Relaxed structures: SrSnO3/KNbO3 on SrSnO3(001)

Each layer is strained to the substrate's lattice, and an alloy is one ordered cell. In a superlattice, the layers' middles were held while the interfaces relaxed.

Bulk SrSnO3, strained in its (001) plane, started from a⁻a⁻c⁻ tilts (SrSnO3), relaxed in r2SCAN:
{"group": "C2/c", "cell": {"a": 9.858, "b": 5.723, "c": 5.723, "beta": 124.75}, "sites": [["O", "4e", 0, 0.3104, 0.75], ["O", "8f", 0.2196, 0.0308, 0.6891], ["Sn", "4c", 0.25, 0.25, 0], ["Sr", "4e", 0, 0.2493, 0.25]]}
